Relaxed surfaces of Cu3V2O8 (P-1)

Miller indices refer to the conventional cell with roughly a = 5.2 Å, b = 5.4 Å, c = 6.5 Å, alpha = 69.2°, beta = 88.7°, gamma = 68.1°. A slab's termination, or an adsorbate's site, needn't be the most stable one. Unless it was free, the lattice is the bulk crystal's, which may come from another functional.

A (011) slab with OH added as an adsorbate (12 Cu, 1 H, 33 O and 8 V atoms, net moment 1.1 μB), relaxed in r2SCAN with the first 26 atoms held:
54
Lattice="6.8488 0 0 -2.5504 9.834 0 0 0 23.6355" pbc="T T F"
O 0.663 0.296 6.731
O -0.612 5.213 6.731
Cu 0.341 2.131 6.978
Cu -0.935 7.048 6.978
O 1.983 2.821 7.175
O 0.708 7.738 7.175
O 5.406 2.571 7.289
O 3.639 4.799 7.341
O 4.131 7.488 7.289
O 2.363 9.716 7.341
V 5.209 4.296 7.684
V 3.934 9.213 7.684
Cu 4.227 1.351 8.261
Cu 2.952 6.268 8.261
V 2.142 3.367 8.811
V 0.867 8.284 8.811
O 3.043 0.108 9.133
O 1.768 5.025 9.133
O 5.592 4.706 9.347
O 4.316 9.623 9.347
O 3.729 2.819 9.367
O 2.454 7.736 9.367
O 1.008 2.467 9.657
O -0.267 7.384 9.657
Cu 1.296 0.719 10.432
Cu 0.021 5.636 10.432
Cu 4.923 3.446 10.705
Cu 3.745 8.274 10.658
O 5.276 1.656 11.368
O 3.991 6.526 11.392
O 2.536 1.262 11.84
O -0.698 4.396 11.811
O 1.247 6.2 11.779
O -1.833 9.175 11.794
O 3.127 3.967 12.019
O 1.975 8.948 12.005
V 4.205 0.787 12.298
V 2.856 5.66 12.282
Cu 1.921 2.746 12.854
Cu 0.858 7.687 12.913
V -1.604 9.641 13.44
V -0.341 4.831 13.467
O 0.68 1.476 13.771
O 4.502 1.254 13.933
O 1.117 4.078 13.901
O 2.963 6.164 13.899
O -0.365 6.56 13.865
O 0.148 9.202 13.88
Cu 4.656 6.815 14.174
Cu 5.954 2.398 14.26
O 5.301 4.138 14.428
O 4.317 8.703 14.409
H 3.683 0.298 15.105
O 0.455 9.419 15.261

A (011) slab with OH added as an adsorbate (12 Cu, 1 H, 33 O and 8 V atoms, net moment 1 μB), relaxed in r2SCAN with the first 26 atoms held:
54
Lattice="6.8488 0 0 -2.5504 9.834 0 0 0 23.6355" pbc="T T F"
O 0.663 0.296 6.731
O -0.612 5.213 6.731
Cu 0.341 2.131 6.978
Cu -0.935 7.048 6.978
O 1.983 2.821 7.175
O 0.708 7.738 7.175
O 5.406 2.571 7.289
O 3.639 4.799 7.341
O 4.131 7.488 7.289
O 2.363 9.716 7.341
V 5.209 4.296 7.684
V 3.934 9.213 7.684
Cu 4.227 1.351 8.261
Cu 2.952 6.268 8.261
V 2.142 3.367 8.811
V 0.867 8.284 8.811
O 3.043 0.108 9.133
O 1.768 5.025 9.133
O 5.592 4.706 9.347
O 4.316 9.623 9.347
O 3.729 2.819 9.367
O 2.454 7.736 9.367
O 1.008 2.467 9.657
O -0.267 7.384 9.657
Cu 1.296 0.719 10.432
Cu 0.021 5.636 10.432
Cu 4.942 3.419 10.713
Cu 3.711 8.299 10.688
O 3.98 6.501 11.307
O 5.249 1.637 11.454
O 2.516 1.324 11.793
O -0.606 4.323 11.774
O 1.265 6.217 11.795
O -1.852 9.226 11.759
O 3.221 3.962 11.985
O 1.911 8.918 11.987
V 4.127 0.741 12.316
V 2.906 5.681 12.287
Cu 2.026 2.799 12.856
Cu 0.706 7.666 12.863
V -0.23 4.756 13.432
V -1.49 9.661 13.421
O 0.879 1.585 13.797
O 1.372 4.26 13.759
O 3.212 6.222 13.843
O -0.517 6.443 13.799
O 0.059 9.134 13.806
O 4.313 1.253 13.953
Cu 5.945 1.974 14.135
O 5.632 3.8 14.408
O 4.313 8.789 14.367
Cu 4.638 6.958 14.845
H 5.038 4.983 16.054
O 4.821 5.905 16.257

A (011) slab with OH added as an adsorbate (12 Cu, 1 H, 33 O and 8 V atoms, net moment 1.2 μB), relaxed in r2SCAN with the first 26 atoms held:
54
Lattice="6.8488 0 0 -2.5504 9.834 0 0 0 23.6355" pbc="T T F"
O 0.663 0.296 6.731
O -0.612 5.213 6.731
Cu 0.341 2.131 6.978
Cu -0.935 7.048 6.978
O 1.983 2.821 7.175
O 0.708 7.738 7.175
O 5.406 2.571 7.289
O 3.639 4.799 7.341
O 4.131 7.488 7.289
O 2.363 9.716 7.341
V 5.209 4.296 7.684
V 3.934 9.213 7.684
Cu 4.227 1.351 8.261
Cu 2.952 6.268 8.261
V 2.142 3.367 8.811
V 0.867 8.284 8.811
O 3.043 0.108 9.133
O 1.768 5.025 9.133
O 5.592 4.706 9.347
O 4.316 9.623 9.347
O 3.729 2.819 9.367
O 2.454 7.736 9.367
O 1.008 2.467 9.657
O -0.267 7.384 9.657
Cu 1.296 0.719 10.432
Cu 0.021 5.636 10.432
Cu 3.786 8.271 10.636
Cu 4.897 3.462 10.718
O 3.97 6.558 11.418
O 5.169 1.769 11.66
O -1.772 9.158 11.735
O 2.57 1.303 11.773
O -0.773 4.468 11.843
O 1.202 6.251 11.808
O 3.046 4.011 11.992
O 1.992 9.046 12.001
V 2.815 5.7 12.287
V 4.103 0.78 12.464
Cu 1.886 2.757 12.813
Cu 0.777 7.773 12.878
V -1.472 9.588 13.413
V -0.432 4.875 13.489
O 0.746 1.439 13.691
O 0.194 9.311 13.789
O 0.981 4.003 13.946
O 2.934 6.11 13.925
O -0.391 6.581 13.884
Cu 4.616 6.813 14.203
O 4.674 1.311 14.26
Cu -0.624 2.495 14.306
O 4.392 8.692 14.389
O 3.482 2.103 14.549
O 5.237 4.108 14.467
H 3.869 3.016 14.584

A (011) slab with OH added as an adsorbate (12 Cu, 1 H, 33 O and 8 V atoms, net moment 1.2 μB), relaxed in r2SCAN with the first 26 atoms held:
54
Lattice="6.8488 0 0 -2.5504 9.834 0 0 0 23.6355" pbc="T T F"
O 0.663 0.296 6.731
O -0.612 5.213 6.731
Cu 0.341 2.131 6.978
Cu -0.935 7.048 6.978
O 1.983 2.821 7.175
O 0.708 7.738 7.175
O 5.406 2.571 7.289
O 3.639 4.799 7.341
O 4.131 7.488 7.289
O 2.363 9.716 7.341
V 5.209 4.296 7.684
V 3.934 9.213 7.684
Cu 4.227 1.351 8.261
Cu 2.952 6.268 8.261
V 2.142 3.367 8.811
V 0.867 8.284 8.811
O 3.043 0.108 9.133
O 1.768 5.025 9.133
O 5.592 4.706 9.347
O 4.316 9.623 9.347
O 3.729 2.819 9.367
O 2.454 7.736 9.367
O 1.008 2.467 9.657
O -0.267 7.384 9.657
Cu 1.296 0.719 10.432
Cu 0.021 5.636 10.432
Cu 3.774 8.276 10.644
Cu 4.893 3.467 10.726
O 3.98 6.554 11.418
O 5.199 1.734 11.626
O 2.558 1.31 11.795
O -0.728 4.436 11.818
O 1.218 6.214 11.808
O -1.804 9.194 11.76
O 1.972 8.974 11.931
O 3.105 4 12.022
V 2.839 5.691 12.301
V 4.119 0.731 12.377
Cu 1.934 2.767 12.857
Cu 0.785 7.748 12.857
V -1.474 9.624 13.423
V -0.362 4.886 13.465
O 0.777 1.469 13.776
O 0.215 9.302 13.781
O 1.058 4.046 13.936
O 2.944 6.165 13.923
O -0.368 6.603 13.882
O 4.614 1.359 14.091
Cu 4.642 6.809 14.202
Cu 6.171 2.517 14.306
O 5.296 4.188 14.431
O 4.42 8.699 14.394
H 3.64 0.086 15.065
O 4.31 0.753 15.353

A (011) slab (12 Cu, 32 O and 8 V atoms), relaxed in r2SCAN with the first 26 atoms held:
52
Lattice="6.8488 0 0 -2.5504 9.834 0 0 0 23.6355" pbc="T T F"
O 0.663 0.296 6.731
O -0.612 5.213 6.731
Cu 0.341 2.131 6.978
Cu -0.935 7.048 6.978
O 1.983 2.821 7.175
O 0.708 7.738 7.175
O 5.406 2.571 7.289
O 3.639 4.799 7.341
O 4.131 7.488 7.289
O 2.363 9.716 7.341
V 5.209 4.296 7.684
V 3.934 9.213 7.684
Cu 4.227 1.351 8.261
Cu 2.952 6.268 8.261
V 2.142 3.367 8.811
V 0.867 8.284 8.811
O 3.043 0.108 9.133
O 1.768 5.025 9.133
O 5.592 4.706 9.347
O 4.316 9.623 9.347
O 3.729 2.819 9.367
O 2.454 7.736 9.367
O 1.008 2.467 9.657
O -0.267 7.384 9.657
Cu 1.296 0.719 10.432
Cu 0.021 5.636 10.432
Cu 3.747 8.277 10.632
Cu 4.999 3.366 10.693
O 4 6.531 11.308
O 5.227 1.603 11.478
O -0.527 4.244 11.745
O 1.289 6.229 11.797
O -1.914 9.259 11.759
O 2.431 1.273 11.886
O 3.247 4.038 12.035
O 1.694 8.89 12.068
V 4.065 0.734 12.331
V 2.926 5.723 12.312
Cu 2.046 2.857 12.928
Cu 0.585 7.578 12.916
V -1.635 9.788 13.394
V -0.28 4.589 13.452
O 1.344 4.322 13.844
O -0.62 6.277 13.789
O 0.886 1.644 13.907
O 3.321 6.309 13.873
O 4.16 1.134 13.988
O -0.395 8.786 14.036
Cu 4.78 7.42 14.139
Cu 5.882 1.693 14.25
O 3.887 9.186 14.248
O 5.608 3.545 14.339

A (011) slab (12 Cu, 32 O and 8 V atoms), relaxed in HSE06+D4 with the first 26 atoms held:
52
Lattice="6.8488 0 0 -2.5504 9.834 0 0 0 23.6355" pbc="T T F"
O 0.663 0.296 6.731
O -0.612 5.213 6.731
Cu 0.341 2.131 6.978
Cu -0.935 7.048 6.978
O 1.983 2.821 7.175
O 0.708 7.738 7.175
O 5.406 2.571 7.289
O 3.639 4.799 7.341
O 4.131 7.488 7.289
O 2.363 9.716 7.341
V 5.209 4.296 7.684
V 3.934 9.213 7.684
Cu 4.227 1.351 8.261
Cu 2.952 6.268 8.261
V 2.142 3.367 8.811
V 0.867 8.284 8.811
O 3.043 0.108 9.133
O 1.768 5.025 9.133
O 5.592 4.706 9.347
O 4.316 9.623 9.347
O 3.729 2.819 9.367
O 2.454 7.736 9.367
O 1.008 2.467 9.657
O -0.267 7.384 9.657
Cu 1.296 0.719 10.432
Cu 0.021 5.636 10.432
Cu 4.992 3.38 10.706
Cu 3.725 8.298 10.651
O 4.001 6.53 11.309
O 5.214 1.598 11.499
O -0.539 4.254 11.772
O 1.305 6.237 11.8
O -1.936 9.274 11.785
O 2.447 1.298 11.855
O 3.206 4.058 12.026
O 1.679 8.922 12.057
V 4.046 0.745 12.317
V 2.928 5.728 12.285
Cu 2.018 2.852 12.919
Cu 0.592 7.592 12.916
V -1.684 9.769 13.41
V -0.311 4.607 13.458
O -0.616 6.291 13.78
O 3.299 6.268 13.845
O 0.817 1.623 13.868
O 1.267 4.289 13.867
O 4.123 1.15 13.96
O -0.427 8.807 14.017
Cu 4.758 7.374 14.158
O 3.868 9.142 14.238
Cu 5.821 1.763 14.255
O 5.548 3.61 14.34
